Relaxed structures from a DFT study of randomly placed P atoms on Si sites in TiSi2 (Fddd); 2.9 per 100 lattice sites, or 4% of the Si sites

They can include metastable forms, forms that only their symmetry keeps from distorting, and reference structures, such as a clean host or a free molecule. Many lattices were held, and may come from another functional. Learned potentials proposed many of the starting structures, and made any amorphous part.

A periodic cell (6 P, 134 Si and 70 Ti atoms), relaxed in PBEsol with the lattice free:
210
Lattice="-4.7535 -12.2509 4.2397 4.7589 4.0889 12.7405 -11.8887 8.1713 4.2457" pbc="T T T"
Si -1.17 -3.391 2.098
Si -1.218 -0.748 2.096
Si -3.572 0.721 2.104
Ti -3.548 -2.035 2.163
Si -4.775 -10.921 4.232
Ti -4.753 -8.175 4.235
Si -2.376 -6.816 4.241
Si -4.751 -5.422 4.236
Ti -7.132 -4.081 4.236
Ti -2.378 -4.031 4.231
Si -4.803 -2.778 4.245
Si -7.132 -1.335 4.25
P -2.387 -1.306 4.245
Ti -4.714 -0.015 4.243
Ti -0.01 -0.002 4.189
Si -7.13 1.336 4.233
Si -9.508 2.75 4.241
Si -2.37 1.324 4.251
Si -4.773 2.752 4.266
Ti -7.133 4.082 4.252
Si -9.5 5.433 4.27
Ti -1.204 -2.024 6.311
Ti -5.943 -10.212 6.369
P -8.319 -8.902 6.366
Si -3.565 -8.854 6.359
Si -10.738 -7.426 6.372
Si -5.898 -7.424 6.355
Ti -8.319 -6.177 6.366
Ti -3.564 -6.115 6.365
Si -10.693 -4.775 6.372
Si -5.95 -4.779 6.364
Si -1.192 -4.78 6.354
Si -8.321 -3.383 6.37
Si -3.579 -3.375 6.371
Ti -10.701 -2.038 6.374
Ti -5.94 -2.035 6.376
Si -13.072 -0.697 6.362
Si -8.323 -0.703 6.37
Si -3.578 -0.701 6.403
Si -10.697 0.707 6.364
Si -5.944 0.71 6.354
Si -1.18 0.742 6.369
Ti -13.079 2.049 6.357
Ti -8.317 2.045 6.364
Ti -3.556 2.042 6.367
Ti 1.215 2.03 6.359
Si -10.695 3.39 6.359
Si -5.947 3.385 6.382
Si -1.2 3.387 6.359
Si -8.319 4.787 6.38
Si -3.561 4.794 6.361
Ti -5.944 6.126 6.381
Ti -10.707 6.189 6.358
Si -8.274 7.437 6.386
Ti -7.151 -8.174 8.435
Si -4.764 -9.468 8.494
Ti -2.38 -8.178 8.484
Si -9.523 -6.823 8.502
Si -4.747 -6.821 8.489
Si -11.878 -5.416 8.489
Si -7.139 -5.421 8.484
Si -2.373 -5.416 8.487
Ti -14.285 -4.062 8.547
Ti -9.515 -4.076 8.501
Ti -4.757 -4.083 8.489
Ti 0.002 -4.079 8.484
Si -2.374 -2.773 8.467
Si -11.89 -2.736 8.506
Si -7.136 -2.745 8.497
Si -14.258 -1.299 8.479
Si -9.507 -1.334 8.494
Si -4.757 -1.342 8.511
Si 0.006 -1.336 8.462
Ti -11.888 0.009 8.488
Ti -7.128 0.001 8.489
Ti -2.346 -0.009 8.533
Si -9.51 1.339 8.489
Si -4.76 1.344 8.481
Si 0.024 1.344 8.47
Si -11.888 2.744 8.482
Si -7.136 2.746 8.493
Si -2.37 2.745 8.5
Si 2.335 2.816 8.49
Ti -9.508 4.077 8.491
Ti -4.748 4.085 8.495
Ti -0.001 4.094 8.485
Si -11.842 5.391 8.474
Si -7.131 5.424 8.509
Si -2.374 5.422 8.49
Si -9.508 6.815 8.483
Si -3.564 -7.455 10.605
Ti -5.94 -6.118 10.609
Ti -1.187 -6.117 10.61
Si -8.313 -4.783 10.614
Si -3.566 -4.779 10.613
Si -10.7 -3.374 10.637
Si -5.943 -3.375 10.615
Si -1.183 -3.39 10.608
P -15.471 -3.342 10.602
Ti -13.112 -2.053 10.615
Ti -8.327 -2.038 10.625
Ti -3.53 -2.021 10.61
Ti 1.159 -2.023 10.605
Si -10.697 -0.696 10.609
Si -5.95 -0.699 10.622
P -1.188 -0.732 10.609
Si -13.075 0.717 10.612
Si -8.323 0.711 10.613
Si -3.608 0.738 10.614
Si 1.251 0.738 10.579
Ti -5.942 2.049 10.615
Ti -1.176 1.987 10.614
Ti -10.702 2.053 10.611
Si -8.32 3.39 10.617
Si -3.558 3.385 10.619
Si 1.175 3.389 10.62
Si -10.687 4.791 10.615
Si -5.941 4.784 10.622
Si -1.19 4.788 10.612
Ti -3.558 6.125 10.62
Ti -8.323 6.19 10.618
Si -10.743 7.443 10.581
Si -5.895 7.407 10.615
P -8.345 8.91 10.576
Si -2.376 -6.811 12.729
Si -9.493 -5.418 12.728
Si -4.753 -5.412 12.74
Si 0.008 -5.432 12.733
Ti -7.13 -4.076 12.744
Ti -2.373 -4.076 12.733
Si -14.276 -2.754 12.724
Si 0.009 -2.776 12.741
Si -4.754 -2.744 12.732
Si -11.879 -1.302 12.725
Si -7.132 -1.337 12.74
Ti -9.514 0.008 12.738
Ti -4.753 0 12.741
Ti -0.01 -0.013 12.672
Si -11.888 1.342 12.736
Si -7.133 1.342 12.738
Si -2.391 1.347 12.743
Si 2.389 1.341 12.731
Si -4.753 2.748 12.742
Si 0.002 2.737 12.746
Si -9.51 2.752 12.736
Ti -7.132 4.08 12.743
Ti -2.371 4.086 12.743
Ti 2.381 4.096 12.731
Si -9.502 5.428 12.736
Si -4.747 5.424 12.745
Si -0.007 5.39 12.727
Si -7.115 6.819 12.743
Si -2.37 6.83 12.747
Ti -9.453 8.202 12.671
Ti -4.777 8.192 12.745
Ti -11.906 -4.067 12.784
Si -9.521 -2.739 12.764
Si -2.391 -1.328 12.75
P -7.093 9.48 12.793
Si -1.189 -7.464 14.839
Si -1.176 -4.779 14.849
Si -13.084 -0.681 14.847
Si 1.189 -0.693 14.844
Si -1.186 0.706 14.837
Ti -8.303 10.211 14.813
Ti -3.558 -6.12 14.863
Si -5.933 -4.782 14.873
Si -8.321 -3.377 14.87
Si -3.567 -3.372 14.866
Si 1.2 -3.367 14.857
Ti -10.758 -2.068 14.912
Ti -5.943 -2.036 14.864
Ti -1.182 -2.036 14.852
Si -8.311 -0.69 14.852
Si -3.575 -0.698 14.871
Si -10.701 0.709 14.867
Si -5.942 0.713 14.863
Ti -3.558 2.048 14.866
Ti -8.323 2.051 14.862
Si -10.697 3.385 14.854
Si -5.939 3.387 14.866
Si -1.181 3.385 14.872
Si -8.32 4.794 14.86
Si -3.56 4.794 14.862
Ti -5.942 6.142 14.862
Ti -1.153 6.152 14.86
Si -8.327 7.439 14.854
Si -3.559 7.467 14.86
Si -5.913 8.887 14.886
Si -7.14 10.916 16.95
Si -2.357 -5.404 16.975
Ti -4.729 -4.095 17.033
Si -7.132 -2.74 16.984
Si -2.36 -2.737 16.968
Si -9.462 -1.296 16.981
Si -4.749 -1.337 16.992
Ti -11.883 -0.049 16.982
Ti -7.13 0.006 16.989
Si -9.51 1.348 16.992
Si -4.753 1.342 16.988
Si -7.127 2.751 16.985
Ti -9.507 4.088 16.981
Ti -4.747 4.091 16.984
Si -7.129 5.427 16.982
Si -9.516 6.834 16.97
Ti -7.132 8.17 16.97
Ti -8.321 -2.033 19.113
Si -10.667 -0.681 19.123
Si -8.319 0.72 19.127
Ti -10.696 2.058 19.115

A periodic cell (6 P, 134 Si and 70 Ti atoms), relaxed in PBEsol with the lattice free:
210
Lattice="-11.8845 -4.0833 -0.001 2.3808 -12.2592 8.4892 -2.3773 8.1711 12.7302" pbc="T T T"
Ti -10.696 -6.126 2.118
Si -8.327 -4.776 2.134
Si -10.701 -3.376 2.128
Si -5.936 -3.387 2.102
Si -1.185 -3.377 2.112
Ti -8.322 -2.047 2.118
Ti -3.563 -2.041 2.114
Si -5.94 -0.706 2.102
Si -1.183 -0.703 2.127
Ti -9.505 -8.173 4.247
Si -4.76 -5.43 4.23
Ti -7.126 -4.082 4.238
Ti -2.38 -4.088 4.235
Si -4.753 -2.751 4.234
Si 0 -2.747 4.243
Si -7.121 -1.345 4.223
Si -2.378 -1.339 4.242
Ti -4.757 -0.005 4.24
Si -7.14 -6.828 4.252
Si -2.371 -6.828 4.252
Si -9.515 -5.421 4.252
Si -0.011 -5.426 4.26
Ti -11.885 -4.085 4.252
Si -9.511 -2.744 4.255
Si -11.87 -1.343 4.255
Si -2.381 1.345 4.258
Si -3.57 -8.859 6.347
Si -5.937 -7.469 6.35
Si -8.296 -0.712 6.342
Si -8.322 -11.548 6.359
Ti -10.692 -10.214 6.364
Ti -5.914 -10.233 6.358
Si -8.324 -8.869 6.375
Si 1.191 -8.874 6.365
Si -10.695 -7.465 6.367
Si -1.187 -7.466 6.37
Ti -8.318 -6.131 6.365
Ti -3.567 -6.118 6.361
Si -10.692 -4.785 6.377
Si -5.937 -4.792 6.359
Si -1.19 -4.783 6.37
Si -8.303 -3.388 6.353
Si -3.563 -3.376 6.362
Ti -10.675 -2.03 6.419
Ti -5.942 -2.039 6.355
Ti -1.187 -2.04 6.368
Si -3.561 -0.695 6.361
Si -10.701 0.737 6.355
Si -5.936 0.702 6.373
Si -1.198 0.695 6.371
Ti -3.563 2.098 6.375
Si -1.136 3.35 6.383
Ti -4.73 -12.241 8.436
Ti -4.729 4.092 8.434
Si -9.508 -15.004 8.494
Si -7.139 -13.595 8.495
Si -2.362 -13.608 8.487
Ti -9.508 -12.253 8.492
Ti 0.005 -12.257 8.495
Si -7.126 -10.91 8.478
Si -2.353 -10.927 8.505
Si -9.509 -9.51 8.493
Si -4.759 -9.481 8.493
Si 0.003 -9.51 8.484
Ti -7.126 -8.168 8.485
Ti -2.377 -8.181 8.483
Si -9.505 -6.824 8.489
Si -4.754 -6.832 8.48
Si 0.001 -6.834 8.493
Si -11.885 -5.431 8.494
Si -7.13 -5.431 8.484
Si -2.377 -5.429 8.491
Ti -4.748 -4.09 8.488
Ti 0.003 -4.085 8.493
Ti -9.503 -4.034 8.487
Si -11.931 -2.784 8.507
Si -7.081 -2.783 8.478
Si -2.375 -2.75 8.491
P -9.498 -1.307 8.481
Si -4.748 -1.341 8.478
Ti -11.847 -0.019 8.5
Ti -7.164 -0.012 8.492
Ti -2.38 -0.009 8.495
Si -9.512 1.32 8.479
Si -4.749 1.342 8.489
Si -2.357 2.737 8.519
Si -7.122 2.751 8.477
Si -8.317 -12.956 10.613
Si -5.934 -11.561 10.593
Si -1.174 -11.558 10.623
Ti -8.317 -10.218 10.611
Ti -3.562 -10.22 10.602
Ti 1.19 -10.217 10.619
Si -10.689 -8.876 10.611
Si -5.943 -8.881 10.609
Si -1.178 -8.878 10.616
Si -8.318 -7.471 10.61
Si -3.57 -7.472 10.597
Si 1.182 -7.471 10.626
Ti -10.695 -6.134 10.611
Ti -5.941 -6.131 10.61
Ti -1.187 -6.131 10.614
Si -8.317 -4.792 10.6
Si -3.56 -4.794 10.616
Si -10.698 -3.395 10.608
Si -5.93 -3.385 10.619
Si -1.189 -3.385 10.614
Ti -8.336 -2.033 10.553
Ti -3.567 -2.042 10.612
Si -10.685 -0.717 10.63
Si -5.934 -0.702 10.585
Si -1.184 -0.702 10.619
Si -13.064 0.732 10.6
Si -8.315 0.724 10.639
Si -3.574 0.702 10.605
Ti -10.66 2.057 10.607
Ti -5.968 2.06 10.606
P -8.319 3.349 10.604
Si -3.559 3.381 10.603
Si -5.889 4.812 10.586
Ti -3.554 6.129 10.601
Ti -1.164 2.06 10.67
Ti -7.125 -12.257 12.731
Si -9.513 -10.916 12.736
Si -4.752 -10.922 12.729
Si -7.131 -9.511 12.735
Si -2.385 -9.522 12.72
Ti -9.503 -8.167 12.739
Ti -4.752 -8.169 12.728
Si -7.128 -6.839 12.732
Si -2.389 -6.839 12.716
Si -9.509 -5.433 12.73
Si -4.756 -5.426 12.745
Si 0.004 -5.396 12.725
Ti -7.125 -4.093 12.734
Ti -2.378 -4.09 12.744
Ti -11.885 -4.034 12.735
Si -9.464 -2.81 12.702
Si -4.748 -2.755 12.744
Si -0.001 -2.735 12.735
Si -7.12 -1.345 12.696
Si -2.377 -1.348 12.734
Ti -4.762 -0.012 12.723
Si -7.11 1.312 12.733
Si -2.424 1.303 12.738
Si -11.888 1.359 12.717
Si -4.759 2.744 12.723
Ti -11.881 4.091 12.736
Ti -7.146 4.07 12.668
Ti -2.342 4.065 12.725
Si -9.513 5.437 12.728
Si -4.741 5.429 12.728
Si -2.379 6.838 12.732
Ti -0.014 -8.161 12.789
P -11.885 -1.308 12.753
Ti -9.515 -0.025 12.784
Si -9.519 2.756 12.754
Si -3.597 -8.908 14.834
Si -10.701 -4.786 14.844
Si -8.318 -3.404 14.845
Ti -10.681 -2.013 14.798
P -8.323 -0.738 14.844
Si -3.561 -0.708 14.846
Si -5.895 0.739 14.848
Ti -8.32 1.992 14.845
Si -5.952 3.392 14.83
Ti -10.719 -10.228 14.853
Ti -5.941 -10.223 14.857
Si -8.309 -8.871 14.867
Si -10.699 -7.466 14.854
Si -5.943 -7.466 14.86
P -1.183 -7.44 14.851
Ti -3.531 -6.152 14.856
Ti -8.317 -6.133 14.852
Si -5.931 -4.796 14.866
Si -1.182 -4.771 14.854
Si -3.574 -3.389 14.874
Ti -5.979 -2.027 14.851
Ti -1.193 -2.041 14.857
Si -13.091 -0.703 14.872
Si -1.203 0.698 14.863
Si -10.735 0.77 14.868
Ti -3.565 2.053 14.854
Ti -7.153 -0.022 16.918
Si -9.5 -9.513 16.978
Ti -7.106 -8.186 17.025
Si -9.517 -6.833 16.968
Si -4.734 -6.825 16.963
Si 0.023 -6.844 16.983
Si -11.885 -5.419 16.974
Si -7.139 -5.442 16.972
Si -2.368 -5.398 16.979
Ti -9.506 -4.082 16.966
Ti -4.772 -4.073 17.028
Ti 0.002 -4.092 16.978
Si -7.139 -2.789 16.97
Si -11.883 -2.749 16.954
Si -2.38 -2.739 16.983
Si -9.532 -1.335 16.98
Si -4.758 -1.313 16.955
Ti -2.38 0.001 16.977
Si -10.69 -8.874 19.099
Si -8.357 -7.44 19.099
Ti -10.699 -6.128 19.096
Ti -5.934 -6.131 19.09
Si -8.358 -4.814 19.092
Si -3.518 -4.817 19.101
Si -1.184 -3.377 19.101
P -5.938 -3.348 19.098
Ti -3.599 -2.059 19.09

A periodic cell (6 P, 134 Si and 70 Ti atoms), relaxed in PBEsol with the lattice free:
210
Lattice="-11.8828 -0.0038 -4.2396 -2.383 -12.2638 8.4864 -2.3784 8.1767 12.7317" pbc="T T T"
Ti -10.695 -2.042 -2.116
Si -8.312 -0.71 -2.118
Si -10.684 0.699 -2.107
Si -11.879 -5.435 0.023
Si -11.891 -2.758 -0.003
Si -7.116 -2.74 -0.009
Si -9.504 -1.357 0.01
Si -4.752 -1.357 0.003
Ti -11.887 -0.008 -0.002
Ti -7.129 0.05 -0.001
Ti -2.344 0.065 0.008
Si -9.545 1.306 0.018
Ti -9.491 -4.1 0.061
Si -13.094 -7.471 2.129
Si -13.094 -4.795 2.115
P -8.314 -4.822 2.12
Si -10.751 -3.364 2.137
Si -5.901 -3.349 2.116
Ti -8.324 -2.105 2.124
Ti -13.076 -2.047 2.12
Ti -3.569 -2.048 2.126
Si -10.7 -0.704 2.125
Si -5.947 -0.696 2.126
Si -1.197 -0.732 2.126
Si -13.072 0.705 2.121
Si -8.341 0.682 2.125
Si -3.572 0.693 2.146
Ti -10.702 2.042 2.125
Ti -5.96 2.056 2.076
Si -13.077 3.383 2.116
Ti -10.694 -6.139 2.175
Ti -9.536 -8.156 4.247
P -11.889 -6.873 4.243
Si -4.764 -5.428 4.233
Ti -7.154 -4.099 4.19
Ti -2.385 -4.089 4.241
Si -7.154 -1.348 4.228
Si -2.377 -1.341 4.239
Ti -9.512 0.003 4.246
Si -11.887 1.332 4.249
Si -7.145 1.331 4.223
Si -2.371 1.346 4.227
Si -4.765 2.771 4.227
Ti -11.883 4.079 4.241
Ti -7.129 4.082 4.239
Si -11.838 -9.505 4.269
Si -7.134 -6.872 4.254
Si -9.487 -5.393 4.26
Ti -11.89 -4.15 4.251
Si -9.531 -2.741 4.259
Si -4.757 -2.738 4.255
Si -11.892 -1.35 4.251
Ti -4.778 0.014 4.29
Si -9.519 2.741 4.265
Si -3.563 -8.882 6.35
Ti -13.053 -6.145 6.315
Si -5.953 -4.772 6.349
Si -8.314 -11.565 6.353
Ti -10.681 -10.207 6.425
Ti -5.926 -10.202 6.408
Si -13.068 -8.902 6.39
Si -8.301 -8.882 6.353
Si -10.683 -7.43 6.371
Si -5.949 -7.425 6.363
Ti -8.324 -6.135 6.368
Ti -3.575 -6.136 6.36
Si -10.691 -4.779 6.39
Si -13.071 -3.39 6.366
Si -8.312 -3.38 6.355
Si -3.572 -3.385 6.365
Ti -10.701 -2.046 6.377
Ti -5.946 -1.985 6.363
Si -13.075 -0.707 6.377
Si -8.363 -0.734 6.363
Si -3.525 -0.728 6.369
Si -10.701 0.704 6.372
P -5.944 0.74 6.365
Ti -13.073 2.038 6.371
Ti -8.287 2.02 6.369
Ti -3.597 2.024 6.351
Si -10.697 3.383 6.374
Si -5.942 3.403 6.362
Si -13.073 4.782 6.368
Si -8.322 4.789 6.363
Ti -10.696 6.122 6.369
Ti -7.111 0.018 8.438
Si -7.132 -10.992 8.488
P -2.342 -10.993 8.484
Si -14.284 -9.518 8.472
P -9.515 -9.488 8.493
P -4.796 -9.459 8.481
Ti -11.855 -8.199 8.483
Ti -7.129 -8.209 8.484
Ti -2.378 -8.224 8.493
Si -14.254 -6.84 8.471
Si -9.499 -6.814 8.497
Si -4.757 -6.82 8.484
Si -11.895 -5.431 8.483
Si -7.133 -5.417 8.488
Si -2.428 -5.398 8.481
Ti -14.262 -4.089 8.488
Ti -9.505 -4.078 8.49
Ti -4.761 -4.083 8.485
Si -11.892 -2.754 8.497
Si -7.126 -2.738 8.481
Si -2.377 -2.746 8.487
Si -14.264 -1.346 8.497
Si -9.518 -1.342 8.497
Si -4.743 -1.343 8.499
Ti -11.885 0 8.496
Ti -2.38 0.005 8.49
Si -14.262 1.335 8.499
Si -9.504 1.345 8.486
Si -4.737 1.338 8.501
Si -11.885 2.742 8.499
Si -2.38 2.75 8.475
Si -7.135 2.779 8.496
Ti -14.259 4.078 8.498
Ti -9.51 4.093 8.492
Ti -4.754 4.087 8.483
Si -11.883 5.419 8.496
Si -7.13 5.429 8.484
Si -2.375 5.424 8.483
Si -14.265 6.811 8.489
Si -9.512 6.831 8.49
Ti -3.572 -10.221 10.512
Si -10.719 -8.887 10.628
Si -5.966 -8.882 10.614
Si -13.08 -7.471 10.596
Si -8.317 -7.439 10.611
Si -3.555 -7.444 10.603
Ti -10.699 -6.143 10.606
Ti -5.94 -6.136 10.605
Si -13.074 -4.796 10.611
Si -8.321 -4.788 10.612
Si -3.577 -4.783 10.614
Si -10.703 -3.387 10.613
Si -5.947 -3.375 10.61
Ti -13.081 -2.05 10.623
Ti -8.322 -2.048 10.608
Ti -3.567 -2.046 10.613
Si -10.699 -0.703 10.615
Si -5.948 -0.702 10.601
Si -13.08 0.701 10.62
Si -8.315 0.702 10.599
Si -3.561 0.701 10.622
Ti -10.696 2.038 10.621
Ti -5.944 2.044 10.61
Si -13.065 3.383 10.635
Si -8.315 3.389 10.602
Si -3.566 3.383 10.607
Si -10.702 4.793 10.625
Si -5.94 4.795 10.605
Ti -8.316 6.132 10.607
Ti -3.564 6.131 10.608
Si -5.933 7.472 10.623
Ti -4.756 -8.171 12.715
Si -11.89 -6.844 12.727
Si -7.131 -6.835 12.732
Si -14.264 -5.435 12.726
Si -9.517 -5.429 12.73
Si -4.76 -5.429 12.73
Ti -11.894 -4.089 12.738
Ti -7.135 -4.087 12.732
Si -9.513 -2.749 12.734
Si -4.759 -2.749 12.735
Si -11.884 -1.348 12.736
Si -7.137 -1.341 12.729
Ti -14.269 -0.002 12.748
Ti -9.514 0.009 12.733
Ti -4.762 0.002 12.735
Si -11.899 1.31 12.741
Si -7.133 1.339 12.739
Si -4.756 2.746 12.733
Si -9.493 2.751 12.719
Ti -7.132 4.088 12.727
Si -4.756 5.428 12.732
Si -14.274 -2.756 12.751
Si -5.944 -7.471 14.847
Ti -3.568 -6.137 14.841
Si -15.448 -4.836 14.842
Si -13.066 -0.738 14.848
Si -5.945 3.383 14.85
Ti -8.325 -6.128 14.851
Si -10.703 -4.796 14.855
Si -5.944 -4.79 14.853
Si -13.085 -3.395 14.868
Si -8.327 -3.385 14.852
Si -3.569 -3.384 14.853
Ti -15.472 -2.055 14.912
Ti -10.705 -2.057 14.864
Ti -5.949 -2.043 14.856
Si -8.321 -0.702 14.851
Si -3.568 -0.698 14.857
Si -10.706 0.684 14.862
Si -5.951 0.703 14.858
Ti -3.567 2.047 14.861
Ti -8.358 2.06 14.858
Si -3.57 4.788 14.853
Si -7.135 -5.427 16.974
Ti -14.299 -4.082 16.98
Ti -9.512 -4.091 16.977
Ti -4.759 -4.089 16.974
Si -11.893 -2.758 16.994
Si -7.147 -2.75 16.974
Si -9.5 -1.353 16.975
Si -4.747 -1.346 16.978
Ti -7.138 -0.001 16.982
Si -4.767 1.339 16.97
Si -5.95 -3.384 19.071
